Relaxed crystal structures

As2Se3 (P21/c), relaxed in r2SCAN+D4:
{"group": "P2_1/n", "cell": {"a": 12.064, "b": 10.074, "c": 4.375, "beta": 90.53}, "sites": [["As", "4e", 0.2651, 0.1971, 0.8893], ["As", "4e", 0.4888, 0.3238, 0.3811], ["Se", "4e", 0.4031, 0.1207, 0.5338], ["Se", "4e", 0.3468, 0.4065, 0.032], ["Se", "4e", 0.122, 0.2965, 0.5668]]}

As2Se3 (P21/c), relaxed in r2SCAN+D4:
{"group": "P2_1/c", "cell": {"a": 10.41, "b": 6.074, "c": 9.141, "beta": 103.29}, "sites": [["As", "4e", 0.3305, 0.977, 0.0461], ["As", "4e", 0.1654, 0.4665, 0.1502], ["Se", "4e", 0.2533, 0.1224, 0.2565], ["Se", "4e", 0.3811, 0.6193, 0.16], ["Se", "4e", 0.1138, 0.9261, 0.8841]]}

As2Se3 (P21212), relaxed in r2SCAN+D4:
{"group": "P2_12_12", "cell": {"a": 10.483, "b": 5.014, "c": 5.469}, "sites": [["As", "4c", 0.1231, 0.2345, 0.9568], ["Se", "4c", 0.2261, 0.8654, 0.7408], ["Se", "2a", 0, 0, 0.2619]]}

As2Se3 (P-1), relaxed in r2SCAN+D4:
{"group": "P-1", "cell": {"a": 6.076, "b": 9.163, "c": 10.616, "alpha": 77.97, "beta": 77.26, "gamma": 89.77}, "sites": [["As", "2i", 0.5582, 0.6299, 0.3343], ["As", "2i", 0.1055, 0.1306, 0.327], ["As", "2i", 0.1097, 0.8136, 0.1671], ["As", "2i", 0.6781, 0.3181, 0.1635], ["Se", "2i", 0.7331, 0.8777, 0.256], ["Se", "2i", 0.9941, 0.3794, 0.246], ["Se", "2i", 0.1807, 0.7185, 0.3835], ["Se", "2i", 0.4437, 0.2162, 0.3791], ["Se", "2i", 0.5873, 0.5771, 0.1177], ["Se", "2i", 0.2395, 0.0724, 0.1119]]}

As2Se3 (P21/c), relaxed in r2SCAN+D4:
{"group": "P2_1/c", "cell": {"a": 10.754, "b": 6.15, "c": 9.095, "beta": 106.09}, "sites": [["As", "4e", 0.32, 0.977, 0.1492], ["As", "4e", 0.1626, 0.465, 0.9487], ["Se", "4e", 0.2543, 0.1284, 0.8945], ["Se", "4e", 0.3711, 0.6294, 0.0594], ["Se", "4e", 0.107, 0.9268, 0.1835]]}

As2Se3 (R3c), relaxed in r2SCAN+D4:
{"group": "R3c", "cell": {"a": 6.422, "c": 24.482}, "sites": [["As", "6a", 0, 0, 0.3005], ["As", "6a", 0, 0, 0.1349], ["Se", "18b", 0.3053, -0.0293, 0.2493]]}

As2Se3 (R3), relaxed in r2SCAN+rVV10:
{"group": "R3", "cell": {"a": 6.397, "c": 12.806}, "sites": [["As", "3a", 0, 0, 0.101], ["As", "3a", 0, 0, 0.4325], ["Se", "9b", 0.3015, 0.9695, 0]]}

As2Se3 (Pna21), relaxed in r2SCAN+D4:
{"group": "Pna2_1", "cell": {"a": 8.964, "b": 6.167, "c": 10.285}, "sites": [["As", "4a", 0.9862, 0.9771, 0.328], ["As", "4a", 0.1272, 0.4762, 0.1736], ["Se", "4a", 0.217, 0.1308, 0.2478], ["Se", "4a", 0.0981, 0.6349, 0.3863], ["Se", "4a", 0.8737, 0.8969, 0.1178]]}

As2Se3 (Cc), relaxed in r2SCAN+D4:
{"group": "Cc", "cell": {"a": 11.644, "b": 6.163, "c": 8.964, "beta": 115.73}, "sites": [["As", "4a", 0.078, 0.7249, 0.987], ["As", "4a", 0.9257, 0.2205, 0.0401], ["Se", "4a", 0.0016, 0.8784, 0.1746], ["Se", "4a", 0.1335, 0.3773, 0.1224], ["Se", "4a", 0.8716, 0.6564, 0.757]]}

As2Se3 (P21/c), relaxed in r2SCAN+D4:
{"group": "P2_1/c", "cell": {"a": 20.936, "b": 6.152, "c": 9.049, "beta": 100.63}, "sites": [["As", "4e", 0.1615, 0.9736, 0.0233], ["As", "4e", 0.082, 0.4633, 0.138], ["As", "4e", 0.4084, 0.4847, 0.6677], ["As", "4e", 0.3324, 0.9832, 0.4942], ["Se", "4e", 0.1275, 0.1265, 0.2427], ["Se", "4e", 0.1872, 0.6268, 0.1452], ["Se", "4e", 0.054, 0.9263, 0.8741], ["Se", "4e", 0.3667, 0.6332, 0.4217], ["Se", "4e", 0.4389, 0.1417, 0.5742], ["Se", "4e", 0.3049, 0.3966, 0.737]]}
